Relaxed point defects in Ni2GeSi (P21/m)

Each is one defect in a periodic cell, named by the atoms that it adds and removes. Nearby atoms may have rearranged, and its site needn't be the most stable one. Unless it was free, the lattice is the bulk crystal's, which may come from another functional.

One Ni vacancy (Ge16Ni31Si16), relaxed in r2SCAN:
63
Lattice="-5.2055 6.7626 -5.7208 -5.2055 -6.7626 -5.7208 -5.223 -6.7626 5.7187" pbc="T T T"
Ge -8.855 -0.792 -9.132
Ge -12.049 -2.526 -8.08
Ni -10.421 -4.22 -7.431
Ni -10.411 -0.896 -7.395
Ni -13.084 -4.228 -6.754
Ni -7.859 -4.242 -6.756
Ni -7.875 -0.834 -6.758
Ni -7.875 2.525 -6.758
Si -9.467 -5.917 -6.183
Si -9.45 -2.561 -6.15
Si -9.473 0.845 -6.196
Si -14.699 -5.917 -6.112
Si -6.153 -4.3 -5.258
Si -11.372 -4.221 -5.274
Si -6.16 -0.855 -5.278
Si -6.16 2.546 -5.278
Ni -12.959 -5.917 -4.686
Ni -7.74 -5.917 -4.683
Ni -7.743 -2.537 -4.686
Ni -7.76 0.845 -4.694
Ni -10.413 -5.917 -4.027
Ni -10.416 -2.554 -4.004
Ni -5.206 -2.584 -4.042
Ni -5.205 0.845 -4.03
Ni -5.206 4.275 -4.042
Ge -8.774 -7.596 -3.358
Ge -3.649 -4.28 -3.411
Ge -8.774 -4.239 -3.358
Ge -3.59 -0.853 -3.379
Ge -8.796 -0.844 -3.361
Ge -3.59 2.543 -3.379
Ge -6.654 -5.917 -2.492
Ge -12.075 -9.289 -2.358
Ge -12.069 -5.917 -2.374
Ge -12.075 -2.545 -2.358
Ge -6.844 -2.546 -2.36
Ge -6.84 0.845 -2.361
Ni -10.43 -10.979 -1.699
Ni -10.431 -7.595 -1.721
Ni -10.431 -4.239 -1.721
Ni -5.205 -4.176 -1.675
Ni -10.43 -0.855 -1.699
Ni -5.216 -0.852 -1.71
Ni -7.847 -7.559 -1.055
Ni -7.847 -4.275 -1.055
Ni -7.878 -0.844 -1.033
Ni -2.653 -0.83 -1.035
Si -9.453 -9.273 -0.477
Si -9.462 -5.917 -0.463
Si -9.453 -2.561 -0.477
Si -4.245 -2.511 -0.43
Si -6.166 -0.851 0.447
Si -6.163 -7.621 0.457
Si -6.163 -4.213 0.457
Si -0.948 -0.772 0.462
Ni -7.77 -9.296 1.031
Ni -7.754 -5.917 1.023
Ni -7.77 -2.538 1.031
Ni -2.538 -2.535 1.034
Ni -5.204 -5.917 1.691
Ni -5.211 -2.518 1.717
Ge -3.59 -4.228 2.359
Ge -6.845 -5.917 3.338
